Relaxed structures from a DFT study of the Σ3 (44-5)/(-2-27)[1-10] asymmetric tilt grain boundary in CsCl-type NiAl

They can include metastable forms and reference structures, such as a clean host or a free molecule. Learned potentials proposed many of the starting structures, and made any amorphous part.

One form of the boundary (69 Al and 69 Ni atoms), relaxed in r2SCAN:
138
Lattice="4.05 0 0 -2.025 15.2883 -0.0038 -2.025 5.4734 26.4582" pbc="T T T"
Ni 1.012 7.644 0
Al 3.037 1.751 0.165
Ni -1.012 11.128 0.405
Al 1.012 5.234 0.553
Ni 1.012 14.616 0.75
Al -1.012 8.718 0.968
Ni 1.012 2.83 1.115
Al 1.012 12.211 1.348
Ni 3.037 6.317 1.511
Al 1.012 0.401 1.693
Ni 1.012 9.807 1.882
Al 3.037 3.885 2.074
Ni -1.012 13.273 2.333
Al 1.012 7.382 2.456
Ni 3.037 1.475 2.637
Al -1.012 10.867 2.897
Ni 1.012 4.957 2.985
Al 1.012 14.352 3.207
Ni -1.012 8.43 3.469
Al 1.012 2.537 3.573
Ni 1.012 11.989 3.781
Al 3.037 6.005 3.98
Ni -1.012 15.385 4.141
Al 1.012 9.556 4.294
Ni 3.037 3.599 4.584
Ni 1.012 7.091 4.856
Al -1.012 12.889 4.921
Al 3.037 1.224 5.101
Al 1.012 4.706 5.398
Ni -1.012 10.377 5.417
Ni 1.012 14.204 5.617
Ni 1.012 2.297 5.983
Al -1.012 7.967 5.958
Ni 1.012 11.853 6.212
Ni -1.012 5.566 6.533
Al -1.012 15.188 6.523
Al 1.012 9.632 6.902
Al 3.037 3.147 7.098
Ni 1.012 7.227 7.38
Al -1.012 11.624 7.527
Ni 1.012 15.993 7.664
Al 1.012 4.871 8.009
Ni -1.012 9.143 8.123
Al 1.012 13.533 8.083
Ni 1.012 2.417 8.505
Al -1.012 6.764 8.69
Ni 1.012 11.135 8.84
Al -1.012 15.339 9.121
Ni -1.012 4.341 9.249
Al 1.012 8.642 9.452
Ni -1.012 12.934 9.614
Al 1.012 17.223 9.806
Ni 1.012 6.243 10.019
Al -1.012 10.521 10.178
Ni 1.012 14.761 10.334
Al 1.012 3.807 10.581
Ni -1.012 8.113 10.776
Al 1.012 12.396 10.934
Ni -1.012 16.703 11.134
Al -1.012 5.691 11.347
Ni 1.012 9.991 11.513
Al -1.012 14.271 11.705
Ni -1.012 3.277 11.91
Al 1.012 7.572 12.107
Ni -1.012 11.861 12.254
Al 1.012 16.135 12.45
Ni 1.012 5.147 12.675
Al -1.012 9.449 12.853
Ni 1.012 13.719 13.025
Al -1.012 18.022 13.226
Ni -1.012 7.036 13.435
Al 1.012 11.307 13.606
Ni -1.012 15.609 13.785
Al -1.012 4.621 14.01
Ni 1.012 8.894 14.205
Al -1.012 13.183 14.353
Ni 1.012 17.478 14.55
Al 1.012 6.484 14.754
Ni -1.012 10.764 14.947
Al 1.012 15.065 15.113
Ni 1.012 4.052 15.325
Al -1.012 8.359 15.526
Ni 1.012 12.642 15.683
Al -1.012 16.948 15.879
Ni -1.012 5.994 16.126
Al 1.012 10.234 16.282
Ni -1.012 14.512 16.441
Al -1.012 3.532 16.653
Ni 1.012 7.822 16.845
Al -1.012 12.113 17.007
Ni 1.012 16.414 17.211
Al 1.012 5.416 17.338
Ni -1.012 9.621 17.619
Al 1.012 13.991 17.769
Ni -1.012 18.338 17.955
Ni 1.012 11.612 18.336
Al -1.012 7.222 18.377
Al -1.012 15.884 18.451
Ni -1.012 4.762 18.796
Al 1.012 9.131 18.932
Ni -1.012 13.528 19.079
Al -3.037 17.608 19.361
Al -1.012 11.123 19.558
Al 1.012 5.567 19.937
Ni 1.012 15.189 19.926
Ni -1.012 8.902 20.247
Al 1.012 12.788 20.502
Ni -1.012 18.458 20.477
Ni -1.012 6.551 20.842
Ni 1.012 10.378 21.042
Al -1.012 16.049 21.062
Al -3.037 19.531 21.358
Al 1.012 7.867 21.538
Ni -1.012 13.664 21.604
Ni -3.037 17.156 21.875
Al -1.012 11.2 22.166
Ni 1.012 5.37 22.319
Al -3.037 14.75 22.479
Ni -1.012 8.766 22.678
Al -1.012 18.218 22.887
Ni 1.012 12.325 22.991
Al -1.012 6.403 23.252
Ni -1.012 15.798 23.474
Al 1.012 9.888 23.563
Ni -3.037 19.281 23.822
Al -1.012 13.373 24.003
Ni 1.012 7.482 24.126
Al -3.037 16.87 24.386
Ni -1.012 10.948 24.577
Al -1.012 20.354 24.766
Ni -3.037 14.438 24.948
Al -1.012 8.544 25.111
Ni -1.012 17.926 25.345
Al 1.012 12.037 25.492
Ni -1.012 6.139 25.709
Al -1.012 15.521 25.907
Ni 1.012 9.627 26.054
Al -3.037 19.004 26.294

One form of the boundary (66 Al and 66 Ni atoms), relaxed in r2SCAN:
132
Lattice="4.05 0 0 -2.025 15.2883 0.0153 0 -5.2979 25.3913" pbc="T T T"
Al 3.037 1.746 0.131
Ni -1.012 11.141 0.439
Al 1.012 5.229 0.544
Ni 1.012 14.629 0.776
Al -1.012 8.717 0.968
Ni 1.012 2.818 1.089
Al 1.012 12.215 1.377
Ni 3.037 6.312 1.515
Al 1.012 0.404 1.699
Ni 1.012 9.799 1.888
Al 3.037 3.897 2.029
Ni -1.012 13.279 2.371
Al 1.012 7.376 2.451
Ni 3.037 1.513 2.577
Al -1.012 10.859 2.911
Ni 1.012 4.941 3.001
Al 1.012 14.353 3.243
Ni -1.012 8.425 3.473
Al 1.012 2.538 3.583
Ni 1.012 11.972 3.812
Al 3.037 6.019 3.978
Ni 1.012 0.098 4.173
Al 1.012 9.549 4.295
Ni 3.037 3.64 4.501
Ni 1.012 7.115 4.848
Al 3.037 1.281 4.948
Al -1.012 12.911 4.899
Al 1.012 4.694 5.396
Ni -1.012 10.359 5.416
Ni 3.037 -0.972 5.682
Al -1.012 7.901 5.982
Ni 1.012 11.895 6.295
Al 1.012 0.733 6.508
Ni 3.037 5.428 6.546
Al 1.012 9.569 6.906
Al 3.037 3.002 7.034
Ni -1.012 13.734 7.127
Ni 1.012 7.118 7.379
Al -1.012 11.416 7.611
Ni 3.037 0.605 7.732
Al 1.012 4.753 8.017
Ni -1.012 9.013 8.162
Al 1.012 13.368 8.293
Ni 1.012 2.322 8.481
Al -1.012 6.621 8.701
Ni 1.012 10.926 8.93
Al 1.012 -0.084 9.107
Ni 3.037 4.175 9.246
Al 1.012 8.488 9.477
Ni -1.012 12.796 9.679
Al 3.037 1.8 9.835
Ni 1.012 6.105 10.036
Al -1.012 10.37 10.243
Ni 3.037 -0.616 10.427
Al 1.012 3.671 10.601
Ni -1.012 7.958 10.81
Al 1.012 12.262 10.993
Ni 1.012 1.267 11.164
Al -1.012 5.538 11.362
Ni 1.012 9.833 11.556
Al 1.012 -1.15 11.758
Ni 3.037 3.129 11.932
Al 1.012 7.42 12.137
Ni -1.012 11.723 12.303
Al 3.037 0.716 12.506
Ni 1.012 5.008 12.698
Al -1.012 9.3 12.891
Ni 3.037 -1.707 13.093
Al 1.012 2.596 13.26
Ni -1.012 6.887 13.464
Al 1.012 11.166 13.639
Ni 1.012 0.182 13.84
Al 3.037 4.478 14.035
Ni 1.012 8.749 14.233
Al 1.012 -2.247 14.403
Ni 3.037 2.058 14.587
Al 1.012 6.345 14.796
Ni -1.012 10.631 14.969
Al 3.037 -0.354 15.153
Ni 1.012 3.911 15.361
Al -1.012 8.216 15.562
Ni 3.037 -2.78 15.717
Al 1.012 1.528 15.92
Ni -1.012 5.841 16.151
Al 1.012 10.1 16.289
Ni 1.012 -0.91 16.466
Al 3.037 3.395 16.695
Ni 1.012 7.694 16.916
Al 1.012 -3.352 17.104
Ni 3.037 1.002 17.234
Al 1.012 5.262 17.38
Ni -1.012 9.411 17.665
Al 3.037 -1.4 17.785
Ni 1.012 2.898 18.018
Ni 3.037 -3.719 18.27
Al -1.012 7.014 18.363
Al 1.012 0.447 18.49
Ni -1.012 4.588 18.85
Al 1.012 9.283 18.888
Ni 1.012 -1.879 19.101
Al 3.037 2.115 19.415
Ni -1.012 10.988 19.714
Ni 3.037 -0.343 19.98
Al 1.012 5.322 20.001
Al -1.012 8.735 20.449
Al 3.037 -2.895 20.497
Ni 1.012 2.901 20.549
Ni -1.012 6.376 20.896
Al 1.012 0.467 21.101
Ni 1.012 9.918 21.224
Al -1.012 3.997 21.418
Ni 1.012 -1.956 21.585
Al 1.012 7.478 21.813
Ni 3.037 1.591 21.924
Al 1.012 -4.337 22.153
Ni 1.012 5.075 22.396
Al 3.037 -0.844 22.486
Ni -1.012 8.503 22.819
Al 1.012 2.64 22.945
Ni 3.037 -3.263 23.025
Al -1.012 6.119 23.367
Ni 1.012 0.217 23.508
Al 1.012 9.612 23.697
Ni -1.012 3.704 23.881
Al 1.012 -2.199 24.02
Ni 1.012 7.197 24.307
Al 3.037 1.299 24.429
Ni 1.012 -4.613 24.62
Al 1.012 4.787 24.852
Ni 3.037 -1.125 24.958
Al -1.012 8.27 25.266
Ni 1.012 2.346 25.391

One form of the boundary (66 Al and 66 Ni atoms), relaxed in r2SCAN:
132
Lattice="4.05 0 0 -2.025 15.2883 -0.0079 -2.025 -1.0207 25.5218" pbc="T T T"
Ni 2.025 0 0
Al 2.025 9.379 0.225
Ni 0 3.5 0.35
Al 0 12.872 0.577
Ni 2.025 6.969 0.752
Al 0 1.078 0.947
Ni 0 10.466 1.162
Al 2.025 4.57 1.328
Ni 2.025 13.959 1.515
Al 0 8.053 1.714
Ni 2.025 2.17 1.86
Al 2.025 11.522 2.106
Ni 0 5.663 2.239
Al 0 15.017 2.463
Ni 2.025 9.096 2.726
Al 0 3.233 2.793
Ni 0 12.606 3.015
Al 2.025 6.687 3.269
Ni 0 0.777 3.428
Al 0 10.192 3.631
Ni 2.025 4.241 3.838
Al -2.025 13.675 3.974
Ni 0 7.849 4.139
Al 2.025 1.842 4.271
Al 0 5.459 4.648
Ni 2.025 11.213 4.567
Ni 0 14.754 4.932
Ni 0 3.061 5.183
Al 2.025 8.622 5.294
Al 0 12.35 5.427
Al 0 0.805 5.892
Ni 2.025 5.927 5.854
Ni 0 9.946 6.059
Al 2.025 3.374 6.428
Ni -2.025 13.768 6.393
Ni 0 7.435 6.658
Al -2.025 11.417 6.967
Al 0 5.038 7.249
Ni 2.025 9.174 7.596
Al 0 13.701 7.685
Ni 0 2.583 7.766
Al 2.025 6.853 8.045
Ni 0 11.166 8.295
Al 0 0.134 8.413
Ni 2.025 4.424 8.575
Al 0 8.744 8.763
Al 2.025 1.988 9.047
Ni -2.025 12.996 8.955
Ni 0 6.312 9.356
Al -2.025 10.598 9.601
Ni 2.025 -0.382 9.774
Al 0 3.899 9.886
Ni 2.025 8.194 10.145
Al 0 12.489 10.315
Ni 0 1.507 10.42
Al 2.025 5.771 10.671
Ni 0 10.07 10.91
Al -2.025 14.371 11.06
Ni 2.025 3.35 11.197
Al 0 7.659 11.441
Ni -2.025 11.971 11.632
Al 2.025 0.969 11.801
Ni 0 5.24 11.993
Al -2.025 9.555 12.23
Ni 0 13.845 12.37
Al 0 2.822 12.537
Ni 2.025 7.127 12.761
Al 0 11.433 12.984
Ni 0 0.409 13.152
Al 2.025 4.7 13.292
Ni 0 9.014 13.528
Al -2.025 13.286 13.721
Ni 2.025 2.283 13.89
Al 0 6.595 14.08
Ni -2.025 10.904 14.325
Al 2.025 -0.116 14.461
Ni 0 4.185 14.611
Al -2.025 8.484 14.85
Ni 0 12.747 15.101
Al 0 1.766 15.207
Ni -2.025 6.06 15.377
Al 0 10.355 15.635
Ni -2.025 14.636 15.747
Al 2.025 3.657 15.921
Ni 0 7.942 16.166
Al -2.025 12.267 16.474
Ni 2.025 1.259 16.566
Al 0 5.511 16.758
Ni -2.025 9.831 16.947
Al 0 14.121 17.109
Ni 0 3.088 17.226
Al -2.025 7.401 17.476
Al 0 0.553 17.836
Ni 0 11.672 17.755
Ni -2.025 5.08 17.925
Al 0 9.217 18.272
Al 2.025 2.837 18.554
Ni 0 6.819 18.864
Ni 2.025 0.487 19.128
Al -2.025 10.88 19.093
Ni 0 4.308 19.463
Al 0 13.449 19.629
Ni -2.025 8.327 19.668
Al 0 1.905 20.095
Al -2.025 5.632 20.227
Ni 0 11.194 20.338
Ni 0 -0.5 20.589
Al 0 8.796 20.873
Ni -2.025 3.041 20.955
Al -2.025 12.412 21.25
Ni 0 6.406 21.383
Al 2.025 0.579 21.547
Ni -2.025 10.013 21.684
Al 0 4.063 21.891
Ni 0 13.478 22.093
Al -2.025 7.568 22.252
Ni 0 1.648 22.506
Al 0 11.022 22.728
Ni -2.025 5.158 22.796
Al 0 -0.763 23.058
Ni 0 8.591 23.282
Al -2.025 2.732 23.415
Ni -2.025 12.085 23.661
Al 0 6.202 23.808
Ni -2.025 0.296 24.007
Al -2.025 9.684 24.193
Ni 0 3.788 24.359
Al 0 13.177 24.574
Ni -2.025 7.285 24.77
Al 0 1.382 24.944
Ni 0 10.754 25.172
Al -2.025 4.875 25.296
